Relaxed structures: P-4m2 AlInAs2(100) [zincblende (110)] on R-3m KSmS2(10-14)

3 cells of AlInAs2(100) on 2 of KSmS2(10-14), with [010] along [1-210]; the film is strained by −0.6% and −1.7% in the plane and +1.0% along its normal. The learned potential PET-MAD placed the film on the substrate, for up to three pairs of terminations. DFT then relaxed up to 6 Å on each side of the interface, with the rest of the substrate held and the rest of the film rigid, and the same atoms of each slab alone.

The strained slab of P-4m2 AlInAs2(100) [zincblende (110)] alone (18 Al, 36 As and 18 In atoms), relaxed in r2SCAN+rVV10:
72
Lattice="4.1143 0 0 0 17.3967 0 0 0 38.4" pbc="T T F"
As 0.031 4.973 7.44
As 0.031 10.772 7.44
As 0.032 16.571 7.44
Al 2.089 0.251 8.217
Al 2.088 6.05 8.217
Al 2.088 11.848 8.217
In 0.032 3.597 9.71
In 0.032 9.396 9.71
In 0.032 15.195 9.71
As 2.09 1.996 9.907
As 2.089 7.795 9.907
As 2.09 13.594 9.907
As 0.032 5.091 11.9
As 0.032 10.89 11.9
As 0.033 16.689 11.9
Al 2.09 0.647 11.974
Al 2.089 6.446 11.974
Al 2.089 12.245 11.973
As 2.09 1.968 14.034
In 0.031 3.565 14.033
As 2.09 7.767 14.034
In 0.031 9.364 14.033
As 2.09 13.566 14.034
In 0.031 15.163 14.033
Al 2.091 0.663 16.124
As 0.034 5.13 16.123
Al 2.091 6.462 16.124
As 0.034 10.929 16.123
Al 2.091 12.26 16.124
As 0.034 16.728 16.123
As 2.09 1.968 18.214
In 0.031 3.565 18.212
As 2.09 7.767 18.214
In 0.031 9.364 18.212
As 2.09 13.566 18.214
In 0.031 15.163 18.212
Al 2.091 0.663 20.304
As 0.034 5.13 20.303
Al 2.091 6.462 20.304
As 0.034 10.929 20.303
Al 2.091 12.26 20.304
As 0.034 16.728 20.303
As 2.09 1.968 22.394
In 0.031 3.565 22.392
As 2.09 7.767 22.394
In 0.031 9.364 22.392
As 2.09 13.566 22.394
In 0.031 15.163 22.392
Al 2.091 0.663 24.483
As 0.034 5.13 24.482
Al 2.091 6.462 24.483
As 0.034 10.929 24.482
Al 2.091 12.26 24.483
As 0.034 16.728 24.482
In 0.035 3.546 26.541
In 0.035 9.344 26.541
In 0.035 15.143 26.541
As 2.093 1.941 26.587
As 2.093 7.739 26.587
As 2.093 13.538 26.587
As 0.039 5.121 28.649
As 0.039 10.92 28.649
As 0.039 16.719 28.649
Al 2.096 0.661 28.729
Al 2.096 6.46 28.729
Al 2.096 12.258 28.729
In 0.033 3.125 30.28
In 0.033 8.924 30.28
In 0.033 14.723 30.28
As 2.092 1.737 30.939
As 2.092 7.536 30.939
As 2.092 13.335 30.939

The interface (18 Al, 36 As, 18 In, 14 K, 28 S and 14 Sm atoms), relaxed in r2SCAN+rVV10:
128
Lattice="4.1143 0 0 0 17.3967 0 0 0 57.6" pbc="T T F"
K 0.004 5.795 6.847
S 2.059 8.332 6.824
K 0.004 14.493 6.847
S 2.059 17.031 6.824
Sm 0 1.358 7.196
S 2.057 3.274 7.171
Sm 0 10.056 7.196
S 2.057 11.972 7.171
S 4.114 1.486 9.828
S 4.114 10.185 9.828
Sm 2.057 3.388 9.911
K 2.057 7.685 9.901
Sm 2.057 12.087 9.911
K 2.057 16.383 9.901
S 4.113 5.24 10.092
S 4.113 13.938 10.092
S 2.057 3.343 12.674
S 2.057 12.041 12.674
K 0 0.914 12.84
Sm 0 5.263 12.84
K 0 9.612 12.84
Sm 0 13.962 12.84
S 2.057 7.184 13.006
S 2.057 15.882 13.006
S 0 5.289 15.659
S 0 13.987 15.659
K 2.057 2.86 15.825
Sm 2.057 7.209 15.825
K 2.057 11.559 15.825
Sm 2.057 15.908 15.825
S 0 0.431 15.991
S 0 9.13 15.991
S 2.057 7.235 18.644
S 2.057 15.933 18.644
Sm 0 0.457 18.809
K 0 4.806 18.809
Sm 0 9.155 18.809
K 0 13.505 18.809
S 2.057 2.377 18.975
S 2.057 11.076 18.975
S 0.001 0.434 21.58
S 0 9.149 21.634
Sm 2.058 2.334 21.736
K 2.058 6.661 21.807
Sm 2.058 11.085 21.837
K 2.058 15.471 21.792
S 0.001 4.297 21.957
S 0 12.991 21.998
S 2.058 2.19 24.408
K 0.001 8.468 24.636
Sm 0.001 4.004 24.731
S 2.058 11.134 24.703
Sm 0.001 13.076 24.801
S 2.058 15.062 24.889
K 0.001 0.035 24.98
S 2.058 5.807 25.36
As 0.001 2.782 27.453
In 2.058 4.399 27.635
As 0 8.382 27.631
In 2.058 15.318 27.585
As 0.001 13.793 27.709
In 2.057 9.85 28.003
As 2.058 17.381 29.349
Al 0.001 1.409 29.481
As 2.058 5.887 29.743
Al 0.001 7.211 29.75
As 2.058 11.62 29.854
Al 0.001 12.913 29.923
In 2.058 15.971 31.641
As 0.001 2.575 31.706
In 2.058 4.203 31.756
As 0.001 8.444 31.848
In 2.058 9.985 31.857
As 0.001 14.368 31.856
As 2.058 0.002 33.867
Al 0.001 1.333 33.868
As 2.058 5.801 33.867
Al 0.001 7.132 33.868
As 2.058 11.6 33.867
Al 0.001 12.931 33.868
As 4.114 2.639 35.958
In 2.055 4.236 35.956
As 4.114 8.438 35.958
In 2.055 10.035 35.956
As 4.114 14.237 35.958
In 2.055 15.834 35.956
As 2.058 0.002 38.046
Al 0.001 1.333 38.048
As 2.058 5.801 38.046
Al 0.001 7.132 38.048
As 2.058 11.6 38.046
Al 0.001 12.931 38.048
As 4.114 2.639 40.137
In 2.055 4.236 40.136
As 4.114 8.438 40.137
In 2.055 10.035 40.136
As 4.114 14.237 40.137
In 2.055 15.834 40.136
As 2.058 0.002 42.226
Al 0.001 1.333 42.227
As 2.058 5.801 42.226
Al 0.001 7.132 42.227
As 2.058 11.6 42.226
Al 0.001 12.931 42.227
As 4.114 2.639 44.317
In 2.055 4.236 44.316
As 4.114 8.438 44.317
In 2.055 10.035 44.316
As 4.114 14.237 44.317
In 2.055 15.834 44.316
Al 0.001 1.314 46.377
As 2.058 5.766 46.439
Al 0.001 7.112 46.377
As 2.058 11.565 46.439
Al 0.001 12.911 46.377
As 2.058 17.364 46.439
As 0.005 2.664 48.433
As 0.005 8.463 48.433
As 0.005 14.262 48.433
In 2.063 4.267 48.627
In 2.063 10.066 48.627
In 2.063 15.864 48.627
Al 4.11 0.93 50.126
Al 4.11 6.729 50.126
Al 4.11 12.528 50.126
As 2.056 5.654 50.889
As 2.056 11.453 50.889
As 2.056 17.252 50.889

The strained slab of P-4m2 AlInAs2(100) [zincblende (110)] alone (18 Al, 36 As and 18 In atoms), relaxed in r2SCAN+rVV10:
72
Lattice="4.1143 0 0 0 17.3967 0 0 0 38.4" pbc="T T F"
As 4.111 2.384 7.463
As 4.113 8.181 7.462
As 0 13.982 7.461
In 2.054 3.77 8.118
In 2.056 9.568 8.118
In 2.057 15.368 8.117
Al 0.001 1.308 9.672
As 2.057 5.768 9.746
Al 0 7.108 9.672
As 2.057 11.565 9.746
Al 0 12.905 9.671
As 2.057 17.365 9.747
As 0.003 2.587 11.816
As 0.003 8.384 11.816
As 0.003 14.183 11.815
In 2.061 4.193 11.855
In 2.06 9.992 11.855
In 2.06 15.79 11.854
Al 0 1.305 13.918
As 2.058 5.773 13.916
Al 0 7.104 13.918
As 2.058 11.572 13.916
Al 0 12.903 13.918
As 2.058 17.37 13.916
As 4.113 2.611 16.007
In 2.055 4.208 16.006
As 4.113 8.41 16.007
In 2.055 10.007 16.006
As 4.113 14.209 16.007
In 2.055 15.806 16.006
Al 0 1.305 18.097
As 2.058 5.773 18.096
Al 0 7.104 18.097
As 2.058 11.572 18.096
Al 0 12.903 18.097
As 2.058 17.37 18.096
As 4.113 2.611 20.187
In 2.055 4.208 20.186
As 4.113 8.41 20.187
In 2.055 10.007 20.186
As 4.113 14.209 20.187
In 2.055 15.806 20.186
Al 0 1.305 22.277
As 2.058 5.773 22.276
Al 0 7.104 22.277
As 2.058 11.572 22.276
Al 0 12.903 22.277
As 2.058 17.37 22.276
As 4.113 2.611 24.367
In 2.055 4.208 24.365
As 4.113 8.41 24.367
In 2.055 10.007 24.365
As 4.113 14.209 24.367
In 2.055 15.806 24.365
Al 0 1.286 26.426
Al 0 7.085 26.426
Al 0 12.883 26.426
As 2.058 5.739 26.488
As 2.058 11.537 26.488
As 2.058 17.336 26.488
As 0.004 2.636 28.482
As 0.004 8.435 28.482
As 0.004 14.234 28.482
In 2.062 4.239 28.677
In 2.062 10.038 28.677
In 2.062 15.836 28.677
Al 4.109 0.902 30.176
Al 4.109 6.701 30.176
Al 4.109 12.5 30.176
As 2.055 5.626 30.939
As 2.055 11.425 30.939
As 2.055 17.224 30.939
